Relaxed structures: Pm-3m LaPd3(100) on Cmmm Nb5B6(010)

5 cells of LaPd3(100) on 8 of Nb5B6(010), with [02-1] along [10-1]; the film is strained by −0.2% and −4.7% in the plane and +2.4% along its normal. The learned potential PET-MAD placed the film on the substrate, for up to three pairs of terminations. DFT then relaxed up to 6 Å on each side of the interface, with the rest of the substrate held and the rest of the film rigid, and the same atoms of each slab alone.

The interface (96 B, 15 La, 80 Nb and 45 Pd atoms), relaxed in r2SCAN+rVV10:
236
Lattice="6.3034 6.5985 0 -6.3034 6.5985 0 0 0 48" pbc="T T F"
Nb -1.578 3.298 7.116
Nb 1.574 3.298 7.116
Nb -4.729 6.598 7.116
Nb -1.578 6.598 7.116
Nb 1.574 6.598 7.116
Nb 4.726 6.598 7.116
Nb -1.578 9.897 7.116
Nb 1.574 9.897 7.116
B -0.002 1.646 7.82
B -3.154 4.945 7.82
B -0.002 4.945 7.82
B 3.15 4.945 7.82
B -3.154 8.244 7.82
B -0.002 8.244 7.82
B 3.15 8.244 7.82
B -0.002 11.543 7.82
B 1.573 1.648 8.761
B -1.579 4.947 8.761
B 1.573 4.947 8.761
B 4.725 4.947 8.761
B -1.579 8.246 8.761
B 1.573 8.246 8.761
B 4.725 8.246 8.761
B 1.573 11.546 8.761
Nb -0.003 3.298 9.66
Nb 3.148 3.298 9.66
Nb -3.155 6.597 9.66
Nb -0.003 6.597 9.66
Nb 3.148 6.597 9.66
Nb 6.3 6.597 9.66
Nb -0.003 9.896 9.66
Nb 3.148 9.896 9.66
B 1.573 1.649 10.561
B -1.579 4.948 10.561
B 1.573 4.948 10.561
B 4.724 4.948 10.561
B -1.579 8.247 10.561
B 1.573 8.247 10.561
B 4.724 8.247 10.561
B 1.573 11.546 10.561
B -0.002 1.65 11.514
B -3.153 4.949 11.514
B -0.002 4.949 11.514
B 3.15 4.949 11.514
B -3.153 8.248 11.514
B -0.002 8.248 11.514
B 3.15 8.248 11.514
B -0.002 11.548 11.514
Nb -1.576 3.299 12.247
Nb 1.576 3.299 12.247
Nb -4.728 6.599 12.247
Nb -1.576 6.599 12.247
Nb 1.576 6.598 12.247
Nb 4.728 6.598 12.247
Nb -1.576 9.898 12.247
Nb 1.576 9.898 12.247
Nb 0 1.65 14.069
Nb -3.152 4.949 14.069
Nb 0 4.949 14.069
Nb 3.152 4.949 14.069
Nb -3.152 8.248 14.069
Nb 0 8.248 14.069
Nb 3.152 8.248 14.069
Nb 0 11.547 14.069
B -1.576 3.299 14.819
B 1.576 3.299 14.819
B -4.728 6.599 14.819
B -1.576 6.599 14.819
B 1.576 6.598 14.819
B 4.728 6.598 14.819
B -1.576 9.898 14.819
B 1.576 9.898 14.819
B 0 0 15.855
B -3.152 3.299 15.855
B 0 3.299 15.855
B 3.152 3.299 15.855
B -3.152 6.599 15.855
B 0 6.598 15.855
B 3.152 6.598 15.855
B 0 9.898 15.855
Nb -1.576 1.65 16.605
Nb 1.576 1.65 16.605
Nb -4.728 4.949 16.605
Nb -1.576 4.949 16.605
Nb 1.576 4.949 16.605
Nb 4.728 4.949 16.605
Nb -1.576 8.248 16.605
Nb 1.576 8.248 16.605
Nb 0 0 18.426
Nb -3.152 3.299 18.426
Nb 0 3.299 18.426
Nb 3.152 3.299 18.426
Nb -3.152 6.599 18.426
Nb 0 6.598 18.426
Nb 3.152 6.598 18.426
Nb 0 9.898 18.426
B -1.576 1.65 19.164
B 1.576 1.65 19.164
B -4.728 4.949 19.164
B -1.576 4.949 19.164
B 1.576 4.949 19.164
B 4.728 4.949 19.164
B -1.576 8.248 19.164
B 1.576 8.248 19.164
B 0 1.65 20.125
B -3.152 4.949 20.125
B 0 4.949 20.125
B 3.152 4.949 20.125
B -3.152 8.248 20.125
B 0 8.248 20.125
B 3.152 8.248 20.125
B 0 11.547 20.125
Nb -1.576 3.299 21.026
Nb 1.576 3.299 21.026
Nb -4.728 6.599 21.026
Nb -1.576 6.599 21.026
Nb 1.576 6.598 21.026
Nb 4.728 6.598 21.026
Nb -1.576 9.898 21.026
Nb 1.576 9.898 21.026
B 0 1.65 21.928
B -3.152 4.949 21.928
B 0 4.949 21.928
B 3.152 4.949 21.928
B -3.152 8.248 21.928
B 0 8.248 21.928
B 3.152 8.248 21.928
B 0 11.547 21.928
B -1.576 1.65 22.889
B 1.576 1.65 22.889
B -4.728 4.949 22.889
B -1.576 4.949 22.889
B 1.576 4.949 22.889
B 4.728 4.949 22.889
B -1.576 8.248 22.889
B 1.576 8.248 22.889
Nb -3.15 3.297 23.61
Nb 0 3.297 23.609
Nb 3.15 3.299 23.611
Nb -3.15 6.598 23.611
Nb 0 6.601 23.609
Nb 3.15 6.6 23.61
Nb 0 9.899 23.612
Nb 0 13.195 23.612
Nb -4.714 4.949 25.474
Nb -1.562 4.949 25.469
Nb 1.564 4.949 25.469
Nb 4.715 4.949 25.474
Nb -4.731 8.24 25.48
Nb 4.732 8.239 25.474
Nb -1.572 8.257 25.48
Nb 1.572 8.258 25.475
B -3.139 3.305 26.239
B 3.14 3.317 26.241
B -3.138 6.581 26.241
B 3.141 6.593 26.24
B -0.001 9.924 26.237
B 0.003 13.172 26.237
B 0 3.287 26.255
B 0.001 6.611 26.255
B -1.561 3.294 27.181
B 1.561 3.296 27.183
B -4.718 6.574 27.184
B -1.559 6.603 27.183
B 1.563 6.604 27.181
B 4.72 6.575 27.185
B -1.584 9.922 27.184
B 1.585 9.922 27.185
Nb -3.151 8.248 27.944
Nb -0.025 1.591 27.998
Nb -3.083 4.929 28.017
Nb 0.001 4.949 28.027
Nb 3.085 4.969 28.017
Nb 3.153 8.248 27.966
Nb 0.027 8.307 27.997
Nb 0.001 11.548 28.024
Pd -4.446 6.613 29.639
Pd -1.854 9.883 29.638
Pd -1.537 3.003 29.716
Pd 1.539 2.96 29.672
Pd 4.501 6.619 29.7
Pd -1.536 6.938 29.672
Pd 1.54 6.897 29.715
Pd 1.806 9.88 29.7
Pd 0.003 4.95 30.634
Pd 0.001 11.548 30.663
Pd -3.148 8.25 31.684
La 3.156 8.25 32.09
La 2.141 4.339 32.236
La -2.132 5.562 32.238
La -5.711 7.182 32.228
La -0.585 9.316 32.227
Pd -0.642 3.043 32.421
Pd 0.651 6.858 32.421
Pd 4.48 5.668 32.453
Pd 1.83 10.832 32.451
Pd 1.322 2.333 34.393
Pd -2.548 3.62 34.432
Pd 0.005 4.951 34.399
Pd -3.816 6.299 34.402
Pd 2.556 6.282 34.432
Pd -1.312 7.568 34.393
Pd 5.044 7.647 34.415
Pd 1.268 8.854 34.415
Pd -2.478 10.201 34.402
Pd 0.004 11.549 34.431
Pd -0.626 2.972 36.56
La 1.895 4.291 36.551
La -1.887 5.61 36.551
Pd 4.417 5.612 36.56
La -5.669 6.93 36.551
Pd 0.635 6.932 36.56
La 3.156 8.25 36.551
Pd -3.147 8.251 36.56
La -0.626 9.569 36.551
Pd 1.895 10.891 36.56
Pd 1.266 2.31 38.711
Pd -2.516 3.63 38.711
Pd 0.005 4.95 38.739
Pd -3.777 6.27 38.739
Pd 2.527 6.269 38.711
Pd -1.255 7.589 38.711
Pd 5.048 7.59 38.739
Pd 1.266 8.909 38.739
Pd -2.516 10.229 38.739
Pd 0.006 11.548 38.711
Pd -0.626 2.971 40.609
Pd 4.416 5.611 40.609
Pd 0.634 6.93 40.609
Pd -3.148 8.25 40.609
Pd 1.895 10.889 40.609
La 1.893 4.294 41.014
La -1.889 5.614 41.014
La -5.671 6.934 41.014
La 3.154 8.253 41.014
La -0.628 9.573 41.014

The strained slab of Pm-3m LaPd3(100) alone (15 La and 45 Pd atoms), relaxed in r2SCAN+rVV10:
60
Lattice="6.3034 6.5985 0 -6.3034 6.5985 0 0 0 24" pbc="T T F"
Pd -1.322 2.504 6.54
Pd 1.336 7.405 6.539
Pd 1.414 2.378 6.637
Pd -3.881 6.339 6.621
Pd 3.967 6.341 6.564
Pd -1.4 7.528 6.636
Pd -2.408 10.163 6.621
Pd 2.346 10.162 6.563
Pd 0.009 4.954 6.657
Pd 0.006 11.553 6.715
La 2.002 4.401 8.545
La -1.985 5.505 8.544
La -5.768 7.059 8.54
La -0.517 9.445 8.538
La 3.161 8.252 8.572
Pd -3.143 8.252 8.805
Pd -0.565 3.055 9.014
Pd 4.509 5.55 9.034
Pd 0.584 6.851 9.014
Pd 1.813 10.954 9.034
Pd 1.311 2.319 10.902
Pd -2.535 3.636 10.923
Pd 0.01 4.953 10.937
Pd -3.79 6.318 10.886
Pd 2.554 6.269 10.923
Pd -1.292 7.586 10.902
Pd 5.056 7.623 10.909
Pd 1.266 8.881 10.909
Pd -2.494 10.186 10.886
Pd 0.009 11.551 10.979
Pd -0.62 2.974 13.021
La 1.901 4.292 13.012
La -1.881 5.612 13.012
Pd 4.422 5.613 13.021
La -5.663 6.931 13.012
Pd 0.64 6.933 13.021
Pd -3.142 8.253 13.021
La 3.162 8.251 13.012
La -0.62 9.571 13.012
Pd 1.901 10.892 13.021
Pd 1.272 2.312 15.172
Pd -2.51 3.631 15.172
Pd 0.011 4.951 15.2
Pd -3.771 6.271 15.2
Pd 2.533 6.271 15.172
Pd -1.249 7.59 15.172
Pd 5.054 7.591 15.2
Pd 1.272 8.911 15.2
Pd -2.51 10.23 15.2
Pd 0.011 11.55 15.172
Pd -0.621 2.972 17.07
Pd 4.422 5.612 17.07
Pd 0.64 6.931 17.07
Pd -3.142 8.251 17.07
Pd 1.901 10.89 17.07
La 1.899 4.296 17.475
La -1.883 5.615 17.475
La -5.665 6.935 17.475
La 3.159 8.255 17.475
La -0.623 9.574 17.475

The interface (96 B, 15 La, 80 Nb and 45 Pd atoms), relaxed in r2SCAN+rVV10:
236
Lattice="6.3034 6.5985 0 -6.3034 6.5985 0 0 0 48" pbc="T T F"
Nb -0.002 1.648 7.041
Nb -3.154 4.948 7.041
Nb -0.002 4.947 7.041
Nb 3.15 4.947 7.041
Nb -3.154 8.247 7.041
Nb -0.002 8.247 7.041
Nb 3.15 8.247 7.041
Nb -0.002 11.546 7.041
B -1.577 3.294 7.78
B 1.574 3.294 7.78
B -4.729 6.594 7.78
B -1.577 6.593 7.78
B 1.574 6.594 7.78
B 4.726 6.593 7.78
B -1.577 9.893 7.78
B 1.574 9.893 7.78
B -0.001 3.297 8.763
B 3.151 3.297 8.763
B -3.153 6.597 8.763
B -0.001 6.597 8.763
B 3.151 6.597 8.763
B 6.302 6.597 8.763
B -0.001 9.896 8.763
B 3.151 9.896 8.763
Nb -1.574 1.647 9.52
Nb -4.726 4.946 9.52
Nb -1.574 4.946 9.52
Nb 1.577 4.946 9.52
Nb -4.726 8.245 9.52
Nb -1.574 8.245 9.52
Nb 1.578 8.245 9.52
Nb -1.574 11.545 9.52
Nb 0 0.001 11.345
Nb -3.151 3.3 11.345
Nb 0 3.3 11.345
Nb 3.152 3.3 11.345
Nb -3.151 6.599 11.345
Nb 0 6.599 11.345
Nb 3.152 6.599 11.345
Nb 0 9.898 11.345
B -1.576 1.65 12.075
B 1.576 1.65 12.075
B -4.728 4.949 12.075
B -1.576 4.949 12.075
B 1.576 4.949 12.075
B 4.728 4.949 12.075
B -1.576 8.248 12.075
B 1.576 8.248 12.075
B 0 1.65 13.036
B -3.152 4.949 13.036
B 0 4.949 13.036
B 3.152 4.949 13.036
B -3.152 8.248 13.036
B 0 8.248 13.036
B 3.152 8.248 13.036
B 0 11.547 13.036
Nb -1.576 3.299 13.938
Nb 1.576 3.299 13.938
Nb -4.728 6.599 13.938
Nb -1.576 6.599 13.938
Nb 1.576 6.598 13.938
Nb 4.728 6.598 13.938
Nb -1.576 9.898 13.938
Nb 1.576 9.898 13.938
B 0 1.65 14.84
B -3.152 4.949 14.84
B 0 4.949 14.84
B 3.152 4.949 14.84
B -3.152 8.248 14.84
B 0 8.248 14.84
B 3.152 8.248 14.84
B 0 11.547 14.84
B -1.576 1.65 15.8
B 1.576 1.65 15.8
B -4.728 4.949 15.8
B -1.576 4.949 15.8
B 1.576 4.949 15.8
B 4.728 4.949 15.8
B -1.576 8.248 15.8
B 1.576 8.248 15.8
Nb 0 0 16.538
Nb -3.152 3.299 16.538
Nb 0 3.299 16.538
Nb 3.152 3.299 16.538
Nb -3.152 6.599 16.538
Nb 0 6.598 16.538
Nb 3.152 6.598 16.538
Nb 0 9.898 16.538
Nb -1.576 1.65 18.36
Nb 1.576 1.65 18.36
Nb -4.728 4.949 18.36
Nb -1.576 4.949 18.36
Nb 1.576 4.949 18.36
Nb 4.728 4.949 18.36
Nb -1.576 8.248 18.36
Nb 1.576 8.248 18.36
B 0 0 19.11
B -3.152 3.299 19.11
B 0 3.299 19.11
B 3.152 3.299 19.11
B -3.152 6.599 19.11
B 0 6.598 19.11
B 3.152 6.598 19.11
B 0 9.898 19.11
B -1.576 3.299 20.145
B 1.576 3.299 20.145
B -4.728 6.599 20.145
B -1.576 6.599 20.145
B 1.576 6.598 20.145
B 4.728 6.598 20.145
B -1.576 9.898 20.145
B 1.576 9.898 20.145
Nb 0 1.65 20.895
Nb -3.152 4.949 20.895
Nb 0 4.949 20.895
Nb 3.152 4.949 20.895
Nb -3.152 8.248 20.895
Nb 0 8.248 20.895
Nb 3.152 8.248 20.895
Nb 0 11.547 20.895
Nb -1.576 3.299 22.717
Nb 1.576 3.299 22.717
Nb -4.728 6.599 22.717
Nb -1.576 6.599 22.717
Nb 1.576 6.598 22.717
Nb 4.728 6.598 22.717
Nb -1.576 9.898 22.717
Nb 1.576 9.898 22.717
B 0 4.949 23.449
B 0 1.652 23.452
B -3.151 4.95 23.457
B 3.151 4.948 23.457
B -3.152 8.248 23.458
B 0 8.245 23.452
B 3.152 8.248 23.459
B 0 11.547 23.45
B -1.577 1.649 24.419
B 1.576 1.65 24.417
B -4.724 4.948 24.409
B 1.578 4.947 24.411
B 4.724 4.949 24.409
B -1.578 4.951 24.411
B -1.576 8.248 24.417
B 1.577 8.248 24.419
Nb 0.003 0.008 25.309
Nb 0 3.292 25.31
Nb -3.147 6.605 25.322
Nb 0 6.606 25.31
Nb 3.153 6.605 25.317
Nb -3.156 9.891 25.322
Nb -0.004 9.89 25.309
Nb 3.15 9.891 25.316
B 1.577 4.938 26.229
B -1.577 4.96 26.229
B 4.723 4.962 26.226
B 1.58 11.534 26.226
B -1.58 1.658 26.269
B -4.729 8.235 26.259
B 1.58 8.24 26.269
B -1.574 8.26 26.259
B -0.005 1.65 27.127
B 0 4.949 27.109
B 3.15 4.944 27.127
B -3.15 4.954 27.127
B 0.006 8.248 27.128
B 0 11.547 27.095
B -3.152 8.248 27.182
B 3.152 8.248 27.181
Nb -1.589 3.347 27.944
Nb 1.526 3.295 27.944
Nb 1.59 6.55 27.944
Nb -4.727 6.557 27.938
Nb -1.525 6.603 27.946
Nb 4.765 6.578 27.945
Nb -1.576 9.938 27.938
Nb 1.539 9.918 27.944
Pd -3.156 8.246 29.666
Pd 3.151 8.246 29.661
Pd -0.468 2.948 30.198
Pd 1.868 4.503 30.169
Pd -1.868 5.373 30.164
Pd 4.378 5.44 30.178
Pd 0.47 6.925 30.202
Pd -5.82 7.004 30.18
Pd -0.484 9.466 30.177
Pd 1.924 11.038 30.182
Pd 1.267 2.286 32.314
Pd -2.521 3.617 32.316
La -3.774 6.32 32.288
Pd 2.52 6.259 32.319
Pd -1.267 7.591 32.316
La 4.979 7.575 32.305
La 1.323 8.9 32.307
La -2.527 10.157 32.288
Pd 0 11.537 32.256
La -0.001 4.937 32.398
Pd 4.421 5.587 34.43
Pd -5.677 6.911 34.425
Pd -3.152 8.238 34.444
Pd 3.151 8.238 34.449
Pd -0.627 9.565 34.426
Pd 1.882 10.889 34.43
Pd -0.626 2.942 34.456
Pd 1.908 4.275 34.454
Pd -1.908 5.602 34.454
Pd 0.625 6.934 34.457
Pd 1.26 2.3 36.595
Pd -2.522 3.62 36.595
La 0 4.938 36.585
La -3.782 6.258 36.585
Pd 2.521 6.259 36.595
Pd -1.261 7.579 36.595
La 5.042 7.577 36.585
La 1.26 8.897 36.585
La -2.522 10.217 36.585
Pd -0.001 11.538 36.595
Pd -0.629 2.958 38.745
Pd 4.413 5.597 38.745
Pd 0.631 6.917 38.745
Pd -3.151 8.236 38.745
Pd 1.892 10.876 38.745
Pd 1.891 4.278 38.773
Pd -1.891 5.597 38.773
Pd -5.673 6.917 38.773
Pd 3.152 8.237 38.773
Pd -0.63 9.556 38.773
Pd 1.26 2.298 40.643
Pd -2.522 3.618 40.643
Pd 2.521 6.258 40.643
Pd -1.261 7.577 40.643
Pd -0.001 11.536 40.643
La -0.003 4.941 41.048
La -3.785 6.261 41.048
La 5.04 7.581 41.048
La 1.258 8.9 41.048
La -2.524 10.22 41.048
